Relaxed structures from a DFT study of a vacancy of Ge next to interstitial O in SiGe (F-43m)

They can include metastable forms and reference structures, such as a clean host or a free molecule. Learned potentials proposed many of the starting structures, and made any amorphous part.

A periodic cell (Ge127OSi128), relaxed in r2SCAN:
256
Lattice="-11.0934 11.0934 11.0934 11.0934 -11.0934 11.0934 11.0934 11.0934 -11.0934" pbc="T T T"
Ge 8.3 8.305 -8.296
Ge 11.069 11.09 -8.316
Si 6.922 9.7 -6.915
Si 9.693 12.485 -6.926
Ge 13.876 5.557 -5.557
Ge 11.096 8.315 -5.552
Ge 5.541 8.307 -5.531
Ge 8.314 11.093 -5.538
Ge 5.549 13.881 -5.531
Si 15.261 4.173 -4.166
Si 6.931 6.914 -4.151
Si 12.485 6.934 -4.163
Si 4.154 9.701 -4.153
Si 9.709 9.703 -4.161
Si 6.933 12.486 -4.151
Si 4.159 15.272 -4.151
Ge 13.886 2.782 -2.772
Ge 19.393 2.783 -2.772
Ge 5.546 5.516 -2.771
Ge 11.105 5.541 -2.768
Ge 8.323 8.31 -2.776
Ge 5.542 11.093 -2.773
Si 9.79 1.414 -1.358
Si 15.264 1.4 -1.373
Si 20.772 1.388 -1.385
Si 6.933 4.104 -1.408
Si 12.513 4.178 -1.379
Si 4.159 6.914 -1.395
Si 9.703 6.916 -1.386
Si 6.933 9.701 -1.395
Si 12.475 9.704 -1.382
Si 4.154 12.486 -1.392
Si 1.387 15.27 -1.387
Ge 5.51 2.581 -0.191
Ge 13.886 0 0.009
Ge 19.392 0.001 0.01
Ge 11.152 2.795 0.023
Ge 16.636 2.802 0.029
Ge 2.77 5.523 -0.015
Ge 8.31 5.512 -0.013
Ge 13.883 5.568 0.014
Ge -0.005 8.316 0.008
Ge 5.549 8.306 -0.015
Ge 11.088 8.313 0.004
Ge 2.773 11.092 -0.004
Ge 8.314 11.094 -0.008
Ge 0.003 13.872 0.005
Ge 5.542 13.88 -0.015
Ge 2.781 16.671 -0.009
Si 6.933 1.365 1.331
Si 4.163 4.047 1.274
Si 15.261 -1.393 1.4
Si 20.764 -1.394 1.406
Si 1.352 1.388 1.387
Si 12.513 1.394 1.405
Si 18.017 1.396 1.401
Si 9.717 4.156 1.383
Si 15.26 4.206 1.433
Si 1.391 6.919 1.38
Si 6.929 6.907 1.367
Si 12.485 6.941 1.401
Si -1.39 9.707 1.404
Si 4.168 9.699 1.37
Si 9.693 9.701 1.38
Si 1.391 12.483 1.386
Si 6.923 12.486 1.369
Si -1.393 15.243 1.402
Si 4.16 15.274 1.37
Si 1.374 18.029 1.384
Ge 5.547 0.001 2.743
Ge 2.77 2.758 2.75
Ge 8.31 2.759 2.739
Ge 5.536 5.473 2.701
Ge 13.876 -2.784 2.784
Ge 11.105 0.004 2.768
Ge 16.639 0 2.788
Ge -2.788 2.788 2.787
Ge 13.883 2.787 2.795
Ge -0.002 5.544 2.771
Ge 11.091 5.549 2.776
Ge -2.783 8.334 2.808
Ge 2.789 8.306 2.752
Ge 8.306 8.305 2.76
Ge 0.012 11.089 2.78
Ge 5.546 11.093 2.759
Ge 11.069 11.097 2.77
Ge -2.773 13.848 2.801
Ge 2.783 13.877 2.763
Ge 8.3 13.882 2.751
Ge -0.002 16.636 2.778
Si 1.387 -1.386 4.144
Si 6.931 -1.378 4.141
Si 4.159 1.378 4.141
Si 9.703 1.387 4.143
Si 6.929 4.14 4.134
Si 1.391 4.153 4.146
Si 4.167 6.887 4.114
Si 1.42 9.7 4.143
Si 6.924 9.698 4.146
Si 4.168 12.487 4.147
Si 9.67 12.487 4.141
Si 12.485 -1.39 4.161
Si 15.261 1.394 4.178
Si -4.165 4.186 4.18
Si 12.485 4.174 4.168
Si -1.377 6.937 4.164
Si 9.691 6.927 4.155
Si -4.16 9.728 4.216
Si 12.445 9.705 4.16
Si -1.364 12.48 4.177
Si 1.4 15.258 4.156
Si -1.393 18.012 4.17
Si -4.163 15.15 4.264
Ge 8.3 -5.523 5.532
Ge 5.542 -2.758 5.534
Ge 11.096 -2.779 5.543
Ge 2.767 0.003 5.537
Ge 8.323 -0.003 5.537
Ge -0.005 2.78 5.543
Ge 5.549 2.758 5.533
Ge 11.088 2.777 5.54
Ge 2.789 5.525 5.533
Ge 8.306 5.533 5.533
Ge 0.058 8.298 5.525
Ge 5.543 8.291 5.519
Ge 11.063 8.319 5.546
Ge 2.792 11.093 5.538
Ge 8.299 11.092 5.538
Ge 0.028 13.865 5.548
Ge 5.548 13.893 5.521
Ge 13.866 0.001 5.552
Ge -2.783 5.581 5.561
Ge 13.863 5.571 5.562
Ge -2.72 11.075 5.58
Ge -2.773 16.613 5.566
Ge -5.584 8.512 5.739
Ge -5.502 13.682 5.732
Si 9.67 -6.914 6.927
Si 12.48 -4.176 6.935
Si 6.923 -4.142 6.927
Si 4.154 -1.381 6.928
Si 9.709 -1.388 6.93
Si 1.381 1.389 6.93
Si 6.933 1.378 6.928
Si 12.475 1.391 6.932
Si 4.168 4.142 6.927
Si -1.39 4.177 6.934
Si 9.693 4.153 6.928
Si 1.42 6.916 6.927
Si 6.924 6.919 6.925
Si 12.445 6.933 6.932
Si -1.303 9.679 6.906
Si 4.17 9.694 6.921
Si 9.679 9.706 6.933
Si 1.415 12.479 6.934
Si 6.923 12.492 6.922
Si -6.928 15.203 6.948
Si -1.364 15.237 6.934
Si -4.16 6.989 6.955
Si -7.11 9.937 7.164
Si -4.064 12.209 7.205
Ge 5.546 -5.532 8.321
Ge 11.069 -5.543 8.317
Ge 2.773 -2.769 8.322
Ge 8.314 -2.765 8.32
Ge 13.861 -2.783 8.323
Ge -0.001 0 8.32
Ge 5.542 0 8.32
Ge 11.092 0 8.32
Ge -2.77 2.783 8.323
Ge 2.773 2.769 8.319
Ge 8.314 2.765 8.321
Ge 13.861 2.783 8.318
Ge 5.546 5.532 8.32
Ge 11.069 5.543 8.324
Ge -5.547 5.577 8.319
Ge 0.012 5.553 8.316
Ge 2.792 8.311 8.32
Ge 8.299 8.31 8.32
Ge 13.791 8.313 8.348
Ge -2.72 8.353 8.302
O -6.713 11.094 8.32
Ge 0.034 11.093 8.32
Ge 5.545 11.093 8.32
Ge 11.058 11.093 8.32
Ge -2.72 13.834 8.339
Si -4.064 9.978 9.436
Si -7.11 12.25 9.477
Si 6.924 -6.919 9.716
Si 12.445 -6.933 9.708
Si 9.693 -4.153 9.713
Si 4.168 -4.143 9.714
Si 6.933 -1.378 9.713
Si 12.475 -1.391 9.709
Si -1.384 1.391 9.709
Si 4.154 1.38 9.713
Si 9.709 1.388 9.711
Si 6.922 4.142 9.713
Si -4.162 4.179 9.698
Si 1.391 4.159 9.71
Si 4.168 6.92 9.714
Si 9.67 6.914 9.714
Si -6.928 6.983 9.693
Si -1.364 6.95 9.707
Si 1.415 9.707 9.707
Si 6.923 9.695 9.719
Si 12.396 9.678 9.736
Ge -5.502 8.505 10.909
Ge 11.063 -8.319 11.095
Ge 8.306 -5.533 11.108
Ge 5.549 -2.758 11.108
Ge 2.767 -0.003 11.104
Ge 8.323 0.003 11.104
Ge 0.003 2.778 11.1
Ge 5.541 2.758 11.107
Ge 2.783 5.536 11.104
Ge 8.3 5.523 11.109
Ge -2.773 5.574 11.075
Ge 0.028 8.321 11.093
Ge 5.548 8.293 11.12
Ge 11.031 8.297 11.116
Ge -8.396 11.066 11.1
Ge -2.72 11.112 11.061
Si -4.163 7.036 12.377
Si -6.928 9.721 12.431
Si 9.691 -6.928 12.486
Si 6.929 -4.14 12.506
Si 4.159 -1.378 12.5
Si 1.387 1.386 12.497
Si 6.931 1.378 12.499
Si 4.16 4.143 12.501
Si -1.393 4.175 12.471
Si 1.4 6.929 12.485
Si 6.924 6.89 12.524
Si -1.364 9.706 12.464
Ge -5.544 5.614 13.799
Ge -8.313 8.329 13.837
Ge -2.773 8.338 13.84
Ge 5.536 -5.473 13.94
Ge 2.769 -2.758 13.891
Ge 5.546 -0.001 13.898
Ge 2.78 2.764 13.898
Ge 5.549 5.479 13.935
Ge -0.002 5.551 13.863
Si -4.169 4.204 15.21
Si -1.393 6.943 15.239
Si -6.933 6.95 15.233
Si 4.165 1.372 15.304
Si 1.374 4.157 15.257
Si 4.16 6.912 15.271
Si 4.163 -4.047 15.367
Ge 2.698 0.027 16.634
Ge -0.062 2.796 16.618
Ge 2.78 5.516 16.65
Si 1.303 1.415 17.999
Ge 2.698 2.78 19.387
